Relaxed structures from a DFT study of MeSH adsorbed on bare Ge(100), with buckled dimers (p(2×2))

They can include metastable forms and reference structures, such as a clean host or a free molecule. Learned potentials proposed many of the starting structures, and made any amorphous part.

A slab (CGe56H20S), relaxed in r2SCAN+rVV10 with the first 32 atoms held:
78
Lattice="11.3135 0 0 0 11.3135 0 0 0 31" pbc="T T F"
H 3.683 0.842 5.007
H 9.322 0.855 5
H 4.815 1.974 5.007
H 10.459 1.992 5
H 0.855 3.665 5
H 6.498 3.683 5.007
H 1.992 4.802 5
H 7.63 4.815 5.007
H 3.665 6.511 5
H 9.34 6.498 5.007
H 4.802 7.649 5
H 10.472 7.63 5.007
H 0.842 9.34 5.007
H 6.511 9.322 5
H 1.974 10.472 5.007
H 7.649 10.459 5
Ge 2.828 0 5.938
Ge 8.485 0 5.938
Ge 0 2.828 5.938
Ge 5.657 2.828 5.938
Ge 2.828 5.657 5.938
Ge 8.485 5.657 5.938
Ge 0 8.485 5.938
Ge 5.657 8.485 5.938
Ge 1.414 1.414 7.353
Ge 7.071 1.414 7.353
Ge 4.243 4.243 7.353
Ge 9.899 4.243 7.353
Ge 1.414 7.071 7.353
Ge 7.071 7.071 7.353
Ge 4.243 9.899 7.353
Ge 9.899 9.899 7.353
Ge 11.305 0.01 8.761
Ge 8.53 2.787 8.76
Ge 2.784 2.873 8.758
Ge 0.008 5.652 8.758
Ge 5.649 5.666 8.762
Ge 2.873 8.444 8.763
Ge 8.44 8.526 8.761
Ge 5.665 11.295 8.755
Ge 4.221 1.426 10.066
Ge 7.097 4.224 10.083
Ge 9.873 7.087 10.083
Ge 1.435 9.88 10.086
Ge 9.921 1.395 10.262
Ge 1.396 4.273 10.257
Ge 4.265 7.054 10.267
Ge 7.042 9.91 10.263
Ge 5.645 2.821 11.435
Ge 2.821 0.015 11.471
Ge 8.47 5.679 11.475
Ge 11.305 8.49 11.465
Ge 8.469 0.003 11.706
Ge 11.306 2.853 11.712
Ge 2.829 5.663 11.722
Ge 5.654 8.48 11.742
Ge 7.099 1.579 13.034
Ge 4.249 4.081 12.998
Ge 9.847 9.754 13.047
Ge 1.562 1.483 13.059
Ge 9.732 4.218 13.053
Ge 7.226 7.083 13.074
Ge 1.431 7.231 13.061
Ge 4.079 9.881 13.065
Ge 4.965 0.709 13.825
Ge 10.601 6.357 13.835
Ge 0.658 10.664 13.818
Ge 6.311 4.986 14.018
Ge 3.296 2.417 14.632
Ge 2.326 8.985 14.644
Ge 8.068 3.234 14.669
Ge 8.924 8.051 14.668
H 3.545 6.123 15.347
H 4.588 7.44 15.937
C 4.18 6.457 16.166
H 4.905 4.179 16.349
S 5.601 5.346 16.335
H 3.627 6.495 17.101

A slab (CGe56H20S), relaxed in r2SCAN+rVV10 with the first 32 atoms held:
78
Lattice="11.3135 0 0 0 11.3135 0 0 0 31" pbc="T T F"
H 3.683 0.842 5.007
H 9.322 0.855 5
H 4.815 1.974 5.007
H 10.459 1.992 5
H 0.855 3.665 5
H 6.498 3.683 5.007
H 1.992 4.802 5
H 7.63 4.815 5.007
H 3.665 6.511 5
H 9.34 6.498 5.007
H 4.802 7.649 5
H 10.472 7.63 5.007
H 0.842 9.34 5.007
H 6.511 9.322 5
H 1.974 10.472 5.007
H 7.649 10.459 5
Ge 2.828 0 5.938
Ge 8.485 0 5.938
Ge 0 2.828 5.938
Ge 5.657 2.828 5.938
Ge 2.828 5.657 5.938
Ge 8.485 5.657 5.938
Ge 0 8.485 5.938
Ge 5.657 8.485 5.938
Ge 1.414 1.414 7.353
Ge 7.071 1.414 7.353
Ge 4.243 4.243 7.353
Ge 9.899 4.243 7.353
Ge 1.414 7.071 7.353
Ge 7.071 7.071 7.353
Ge 4.243 9.899 7.353
Ge 9.899 9.899 7.353
Ge 11.303 0.008 8.761
Ge 8.526 2.784 8.76
Ge 2.787 2.873 8.76
Ge 0.018 5.648 8.756
Ge 5.648 5.665 8.762
Ge 2.87 8.44 8.763
Ge 8.44 8.529 8.758
Ge 5.662 11.305 8.758
Ge 4.226 1.439 10.082
Ge 7.089 4.217 10.083
Ge 9.887 7.092 10.067
Ge 1.433 9.878 10.086
Ge 9.918 1.392 10.262
Ge 1.403 4.271 10.263
Ge 4.26 7.049 10.267
Ge 7.041 9.917 10.257
Ge 8.492 5.668 11.437
Ge 2.823 0.009 11.465
Ge 5.634 2.843 11.474
Ge 11.298 8.492 11.472
Ge 8.46 0.007 11.712
Ge 11.31 2.844 11.706
Ge 2.834 5.659 11.742
Ge 5.65 8.484 11.723
Ge 1.558 1.465 13.047
Ge 9.735 4.213 13.035
Ge 7.232 7.064 13.001
Ge 7.095 1.58 13.052
Ge 4.231 4.086 13.072
Ge 1.431 7.233 13.066
Ge 9.829 9.751 13.06
Ge 4.082 9.882 13.06
Ge 4.958 0.71 13.837
Ge 10.605 6.346 13.829
Ge 0.647 10.656 13.82
Ge 6.327 5.001 14.019
Ge 8.897 8.016 14.634
Ge 2.327 8.988 14.643
Ge 3.263 2.388 14.667
Ge 8.079 3.245 14.669
H 5.176 7.766 15.359
H 3.855 6.706 15.911
C 4.831 7.117 16.163
S 5.948 5.702 16.336
H 7.11 6.402 16.367
H 4.771 7.658 17.106

A slab (CGe56H20S), relaxed in r2SCAN+rVV10 with the first 32 atoms held:
78
Lattice="11.3135 0 0 0 11.3135 0 0 0 31" pbc="T T F"
H 3.683 0.842 5.007
H 9.322 0.855 5
H 4.815 1.974 5.007
H 10.459 1.992 5
H 0.855 3.665 5
H 6.498 3.683 5.007
H 1.992 4.802 5
H 7.63 4.815 5.007
H 3.665 6.511 5
H 9.34 6.498 5.007
H 4.802 7.649 5
H 10.472 7.63 5.007
H 0.842 9.34 5.007
H 6.511 9.322 5
H 1.974 10.472 5.007
H 7.649 10.459 5
Ge 2.828 0 5.938
Ge 8.485 0 5.938
Ge 0 2.828 5.938
Ge 5.657 2.828 5.938
Ge 2.828 5.657 5.938
Ge 8.485 5.657 5.938
Ge 0 8.485 5.938
Ge 5.657 8.485 5.938
Ge 1.414 1.414 7.353
Ge 7.071 1.414 7.353
Ge 4.243 4.243 7.353
Ge 9.899 4.243 7.353
Ge 1.414 7.071 7.353
Ge 7.071 7.071 7.353
Ge 4.243 9.899 7.353
Ge 9.899 9.899 7.353
Ge 11.303 0.015 8.755
Ge 8.527 2.786 8.765
Ge 2.783 2.872 8.756
Ge 0.007 5.648 8.76
Ge 5.649 5.665 8.761
Ge 2.873 8.443 8.764
Ge 8.441 8.526 8.759
Ge 5.668 11.301 8.76
Ge 4.22 1.435 10.072
Ge 7.095 4.23 10.088
Ge 9.875 7.091 10.081
Ge 1.432 9.889 10.074
Ge 9.916 1.385 10.265
Ge 1.391 4.259 10.259
Ge 4.273 7.052 10.266
Ge 7.052 9.916 10.264
Ge 0.006 8.494 11.443
Ge 5.653 2.825 11.457
Ge 8.502 5.642 11.475
Ge 2.838 11.311 11.463
Ge 0 2.817 11.717
Ge 2.829 5.656 11.707
Ge 5.681 8.472 11.734
Ge 8.494 11.291 11.731
Ge 7.089 1.554 13.045
Ge 4.213 4.093 13.048
Ge 9.748 4.21 13.037
Ge 1.419 7.236 12.983
Ge 1.566 1.431 13.053
Ge 7.264 7.097 13.082
Ge 9.875 9.711 13.073
Ge 4.093 9.856 13.058
Ge 6.359 4.958 13.819
Ge 0.702 10.596 13.828
Ge 4.955 0.684 13.864
Ge 10.73 6.245 14.027
Ge 8.025 3.265 14.631
Ge 2.376 8.895 14.629
Ge 3.259 2.396 14.653
Ge 8.965 8.013 14.731
H 1.667 5.031 15.508
H 11.077 3.301 15.776
S 0.576 5.549 16.116
C 11.169 3.969 16.63
H 10.18 4.189 17.029
H 0.49 3.538 17.401

A slab (CGe56H20S), relaxed in r2SCAN+rVV10 with the first 32 atoms held:
78
Lattice="11.3135 0 0 0 11.3135 0 0 0 31" pbc="T T F"
H 3.683 0.842 5.007
H 9.322 0.855 5
H 4.815 1.974 5.007
H 10.459 1.992 5
H 0.855 3.665 5
H 6.498 3.683 5.007
H 1.992 4.802 5
H 7.63 4.815 5.007
H 3.665 6.511 5
H 9.34 6.498 5.007
H 4.802 7.649 5
H 10.472 7.63 5.007
H 0.842 9.34 5.007
H 6.511 9.322 5
H 1.974 10.472 5.007
H 7.649 10.459 5
Ge 2.828 0 5.938
Ge 8.485 0 5.938
Ge 0 2.828 5.938
Ge 5.657 2.828 5.938
Ge 2.828 5.657 5.938
Ge 8.485 5.657 5.938
Ge 0 8.485 5.938
Ge 5.657 8.485 5.938
Ge 1.414 1.414 7.353
Ge 7.071 1.414 7.353
Ge 4.243 4.243 7.353
Ge 9.899 4.243 7.353
Ge 1.414 7.071 7.353
Ge 7.071 7.071 7.353
Ge 4.243 9.899 7.353
Ge 9.899 9.899 7.353
Ge 11.303 0.011 8.761
Ge 8.53 2.786 8.758
Ge 2.784 2.87 8.764
Ge 0.009 5.648 8.76
Ge 5.65 5.665 8.76
Ge 2.875 8.441 8.757
Ge 8.443 8.528 8.765
Ge 5.666 11.299 8.755
Ge 4.222 1.423 10.075
Ge 7.094 4.218 10.08
Ge 9.874 7.082 10.086
Ge 1.435 9.876 10.074
Ge 9.919 1.397 10.265
Ge 1.384 4.261 10.266
Ge 4.266 7.054 10.259
Ge 7.054 9.93 10.266
Ge 5.651 2.817 11.443
Ge 2.816 0 11.467
Ge 8.469 5.667 11.471
Ge 0.002 8.485 11.457
Ge 8.477 0.023 11.732
Ge 11.291 2.842 11.735
Ge 2.829 5.657 11.709
Ge 5.657 8.496 11.717
Ge 4.242 4.077 12.984
Ge 7.226 7.103 13.031
Ge 1.446 7.222 13.048
Ge 9.884 9.761 13.045
Ge 1.566 1.462 13.064
Ge 7.1 1.605 13.076
Ge 9.708 4.218 13.081
Ge 4.093 9.883 13.056
Ge 4.957 0.721 13.827
Ge 10.613 6.355 13.817
Ge 0.704 10.633 13.861
Ge 6.245 5.069 14.025
Ge 3.285 2.423 14.635
Ge 8.944 8.049 14.627
Ge 8.009 3.304 14.735
Ge 2.396 8.921 14.654
H 3.972 6.239 15.495
H 5.815 8.05 15.678
S 5.089 5.787 16.11
C 5.751 7.413 16.558
H 6.747 7.248 16.963
H 5.1 7.853 17.311
